Relaxed point defects in Os2SiAl2 (I4/mmm)

Each is one defect in a periodic cell, named by the atoms that it adds and removes. Nearby atoms may have rearranged, and its site needn't be the most stable one. Unless it was free, the lattice is the bulk crystal's, which may come from another functional.

One interstitial H atom (Al18HOs18Si9), relaxed in r2SCAN with the lattice free:
46
Lattice="-9.1835 -0.0009 -0.0001 -0.0009 -9.1835 -0.0001 -4.5921 -4.5921 7.1416" pbc="T T T"
Si -3.079 -6.121 0.07
Os -7.668 -1.527 1.321
Os -7.669 -7.664 1.444
Os -4.607 -7.649 1.434
Os -1.548 -7.648 1.433
Os -7.669 -4.571 1.442
Os -4.606 -4.59 1.433
Os -1.55 -4.592 1.432
Os -4.621 -1.528 1.444
Os -1.528 -1.528 1.443
Al -9.219 -9.158 2.782
Al -6.121 -9.163 2.779
Al -3.076 -9.181 2.776
Al -9.199 -6.119 2.777
Al -6.139 -6.118 2.776
Al -3.077 -6.119 2.794
Al -9.229 -3.089 2.785
Al -6.115 -3.077 2.782
Al -3.076 -3.057 2.777
H -7.812 -10.854 2.968
Al -10.725 -10.711 4.338
Al -4.612 -10.71 4.337
Al -7.668 -7.654 4.337
Al -10.735 -7.644 4.337
Al -4.602 -7.644 4.335
Al -10.737 -4.596 4.34
Al -7.668 -4.583 4.338
Al -4.601 -4.594 4.337
Al -7.659 -10.701 4.618
Os -12.259 -6.119 5.644
Os -9.217 -12.259 5.696
Os -6.119 -12.26 5.696
Os -12.261 -12.238 5.686
Os -12.26 -9.185 5.686
Os -9.218 -9.161 5.696
Os -6.116 -9.158 5.697
Os -9.195 -6.119 5.686
Os -6.142 -6.118 5.686
Si -10.741 -10.711 7.131
Si -4.595 -10.711 7.132
Si -10.718 -7.658 7.116
Si -4.618 -7.66 7.117
Si -7.669 -7.638 7.132
Si -10.72 -4.579 7.116
Si -7.668 -4.6 7.131
Si -4.615 -4.577 7.116
